Relaxed structures from a DFT study of these cases:
- Si in place of one Ru atom in the top plane of the Ru(10-11) surface
- Si in place of one Ru atom 0.3 Å below the Ru(10-11) surface
- Si in place of one Ru atom 2.3 Å below the Ru(10-11) surface
- Si in place of one Ru atom 4.4 Å below the Ru(10-11) surface

They can include metastable forms, forms that only their symmetry keeps from distorting, and reference structures, such as a clean host or a free molecule. Many lattices were held, and may come from another functional. Learned potentials proposed many of the starting structures, and made any amorphous part.

A slab (59 Ru and 1 Si atoms), relaxed in rev-vdW-DF2 with the first 20 atoms held:
60
Lattice="8.3445 0 0 -2.6488 7.9129 0 0 0 24.1" pbc="T T F"
Ru 7.756 1.501 5.5
Ru 5.557 3.083 5.5
Ru 3.358 4.666 5.5
Ru 1.16 6.248 5.5
Ru -1.039 7.831 5.5
Ru 4.023 0.952 5.843
Ru 1.825 2.535 5.843
Ru -0.374 4.117 5.843
Ru 5.772 5.7 5.843
Ru 3.573 7.283 5.843
Ru 5.997 1.376 7.556
Ru 3.798 2.958 7.556
Ru 1.6 4.541 7.556
Ru -0.599 6.123 7.556
Ru 5.547 7.706 7.556
Ru 2.264 0.827 7.899
Ru 0.066 2.41 7.899
Ru 6.212 3.992 7.899
Ru 4.013 5.575 7.899
Ru 1.814 7.158 7.899
Ru 4.24 1.25 9.62
Ru 2.037 2.83 9.619
Ru -0.16 4.417 9.62
Ru 5.987 5.993 9.616
Ru 3.783 7.579 9.616
Ru 0.502 0.698 9.966
Ru 6.65 2.284 9.962
Ru 4.451 3.866 9.958
Ru 2.253 5.448 9.959
Ru 0.055 7.032 9.962
Ru 2.479 1.118 11.662
Ru 0.273 2.706 11.662
Ru 6.429 4.291 11.67
Ru 4.222 5.866 11.672
Ru 2.028 7.459 11.67
Ru 7.083 0.573 12.005
Ru 4.889 2.163 12.024
Ru 2.693 3.741 12.023
Ru 0.498 5.323 12.024
Ru -1.706 6.899 12.005
Ru 0.703 0.978 13.706
Ru 6.867 2.57 13.757
Ru 4.661 4.165 13.766
Ru 2.47 5.742 13.766
Ru 0.256 7.328 13.757
Ru 3.152 2.022 14.047
Ru 0.917 3.631 14.047
Ru 5.323 0.442 14.102
Ru -1.271 5.188 14.102
Ru 4.878 6.778 14.086
Ru 7.338 0.905 15.748
Ru -1.472 7.246 15.748
Ru 5.141 2.483 15.755
Ru 2.906 4.038 15.782
Ru 0.723 5.663 15.754
Si 1.389 1.93 15.995
Ru 5.321 5.062 16.028
Ru 3.111 6.654 16.028
Ru 3.559 0.354 16.051
Ru -0.794 3.487 16.051

A slab (59 Ru and 1 Si atoms), relaxed in rev-vdW-DF2 with the first 20 atoms held:
60
Lattice="8.3445 0 0 -2.6488 7.9129 0 0 0 24.1" pbc="T T F"
Ru 7.756 1.501 5.5
Ru 5.557 3.083 5.5
Ru 3.358 4.666 5.5
Ru 1.16 6.248 5.5
Ru -1.039 7.831 5.5
Ru 4.023 0.952 5.843
Ru 1.825 2.535 5.843
Ru -0.374 4.117 5.843
Ru 5.772 5.7 5.843
Ru 3.573 7.283 5.843
Ru 5.997 1.376 7.556
Ru 3.798 2.958 7.556
Ru 1.6 4.541 7.556
Ru -0.599 6.123 7.556
Ru 5.547 7.706 7.556
Ru 2.264 0.827 7.899
Ru 0.066 2.41 7.899
Ru 6.212 3.992 7.899
Ru 4.013 5.575 7.899
Ru 1.814 7.158 7.899
Ru 4.238 1.249 9.62
Ru 2.04 2.834 9.625
Ru -0.161 4.415 9.62
Ru 5.989 5.996 9.614
Ru 3.785 7.582 9.614
Ru 0.508 0.706 9.96
Ru 6.652 2.286 9.96
Ru 4.453 3.865 9.958
Ru 2.251 5.449 9.958
Ru 0.056 7.034 9.96
Ru 2.479 1.123 11.663
Ru 0.278 2.707 11.664
Ru 6.419 4.285 11.676
Ru 4.23 5.877 11.664
Ru 2.026 7.447 11.676
Ru 7.096 0.583 12.016
Ru 4.892 2.155 12.015
Ru 2.693 3.741 12.008
Ru 0.491 5.324 12.016
Ru -1.7 6.914 12.016
Ru 4.659 4.178 13.718
Ru 2.482 5.744 13.718
Ru 0.72 1.001 13.77
Ru 6.841 2.576 13.768
Ru 0.271 7.305 13.768
Ru 5.331 0.442 14.095
Ru 3.117 2.012 14.067
Ru 0.919 3.595 14.068
Ru -1.273 5.195 14.096
Ru 4.883 6.784 14.06
Si 2.921 4.058 15.719
Ru 7.312 0.917 15.76
Ru 5.107 2.494 15.769
Ru 0.743 5.635 15.769
Ru -1.452 7.225 15.76
Ru 3.583 0.302 16.035
Ru 1.379 1.916 16.043
Ru -0.852 3.494 16.035
Ru 5.267 5.114 16.043
Ru 3.177 6.618 16.043

A slab (59 Ru and 1 Si atoms), relaxed in rev-vdW-DF2 with the first 20 atoms held:
60
Lattice="8.3445 0 0 -2.6488 7.9129 0 0 0 24.1" pbc="T T F"
Ru 7.756 1.501 5.5
Ru 5.557 3.083 5.5
Ru 3.358 4.666 5.5
Ru 1.16 6.248 5.5
Ru -1.039 7.831 5.5
Ru 4.023 0.952 5.843
Ru 1.825 2.535 5.843
Ru -0.374 4.117 5.843
Ru 5.772 5.7 5.843
Ru 3.573 7.283 5.843
Ru 5.997 1.376 7.556
Ru 3.798 2.958 7.556
Ru 1.6 4.541 7.556
Ru -0.599 6.123 7.556
Ru 5.547 7.706 7.556
Ru 2.264 0.827 7.899
Ru 0.066 2.41 7.899
Ru 6.212 3.992 7.899
Ru 4.013 5.575 7.899
Ru 1.814 7.158 7.899
Ru 4.228 1.248 9.629
Ru 2.045 2.841 9.619
Ru -0.158 4.405 9.629
Ru 5.982 5.998 9.61
Ru 3.789 7.577 9.61
Ru 0.509 0.706 9.957
Ru 6.652 2.283 9.96
Ru 4.455 3.869 9.961
Ru 2.256 5.453 9.961
Ru 0.054 7.033 9.96
Ru 2.477 1.13 11.666
Ru 0.286 2.708 11.666
Ru 6.425 4.291 11.665
Ru 4.235 5.883 11.668
Ru 2.031 7.454 11.666
Ru 7.099 0.573 12.011
Ru 4.899 2.165 12.01
Ru 2.7 3.75 12.017
Ru 0.499 5.332 12.01
Ru -1.709 6.913 12.011
Si 0.701 0.972 13.752
Ru 6.852 2.585 13.756
Ru 4.677 4.155 13.757
Ru 2.457 5.753 13.756
Ru 0.278 7.317 13.756
Ru 5.338 0.446 14.073
Ru 3.122 2.035 14.081
Ru 0.941 3.605 14.081
Ru -1.269 5.202 14.073
Ru 4.864 6.755 14.067
Ru 7.332 0.918 15.72
Ru 5.128 2.47 15.745
Ru 2.904 4.032 15.746
Ru 0.717 5.645 15.745
Ru -1.455 7.242 15.72
Ru 3.59 0.31 16.023
Ru 1.368 1.898 16.014
Ru -0.843 3.502 16.023
Ru 5.319 5.079 16.031
Ru 3.129 6.655 16.031

A slab (59 Ru and 1 Si atoms), relaxed in rev-vdW-DF2 with the first 20 atoms held:
60
Lattice="8.3445 0 0 -2.6488 7.9129 0 0 0 24.1" pbc="T T F"
Ru 7.756 1.501 5.5
Ru 5.557 3.083 5.5
Ru 3.358 4.666 5.5
Ru 1.16 6.248 5.5
Ru -1.039 7.831 5.5
Ru 4.023 0.952 5.843
Ru 1.825 2.535 5.843
Ru -0.374 4.117 5.843
Ru 5.772 5.7 5.843
Ru 3.573 7.283 5.843
Ru 5.997 1.376 7.556
Ru 3.798 2.958 7.556
Ru 1.6 4.541 7.556
Ru -0.599 6.123 7.556
Ru 5.547 7.706 7.556
Ru 2.264 0.827 7.899
Ru 0.066 2.41 7.899
Ru 6.212 3.992 7.899
Ru 4.013 5.575 7.899
Ru 1.814 7.158 7.899
Ru 4.235 1.252 9.616
Ru 2.038 2.841 9.603
Ru -0.152 4.417 9.601
Ru 5.989 5.996 9.616
Ru 3.796 7.591 9.626
Ru 0.497 0.7 9.965
Ru 6.652 2.275 9.964
Ru 4.455 3.875 9.959
Ru 2.259 5.456 9.958
Ru 0.063 7.037 9.959
Si 0.289 2.72 11.65
Ru 2.485 1.112 11.676
Ru 6.412 4.291 11.675
Ru 4.234 5.863 11.661
Ru 2.018 7.458 11.661
Ru 7.096 0.583 12.001
Ru 4.892 2.159 12.012
Ru 2.693 3.743 12.018
Ru 0.497 5.324 12.017
Ru -1.704 6.907 12.012
Ru 2.456 5.729 13.74
Ru 0.725 0.988 13.76
Ru 6.855 2.582 13.759
Ru 4.668 4.16 13.759
Ru 0.267 7.328 13.759
Ru 5.326 0.435 14.075
Ru 3.126 2.02 14.078
Ru 0.935 3.615 14.062
Ru -1.273 5.186 14.077
Ru 4.871 6.768 14.075
Ru 7.312 0.88 15.732
Ru 5.136 2.476 15.723
Ru 2.923 4.058 15.745
Ru 0.724 5.641 15.744
Ru -1.477 7.237 15.722
Ru 3.572 0.322 16.029
Ru 1.366 1.904 16.034
Ru -0.824 3.481 16.033
Ru 5.322 5.069 16.029
Ru 3.112 6.64 16.025
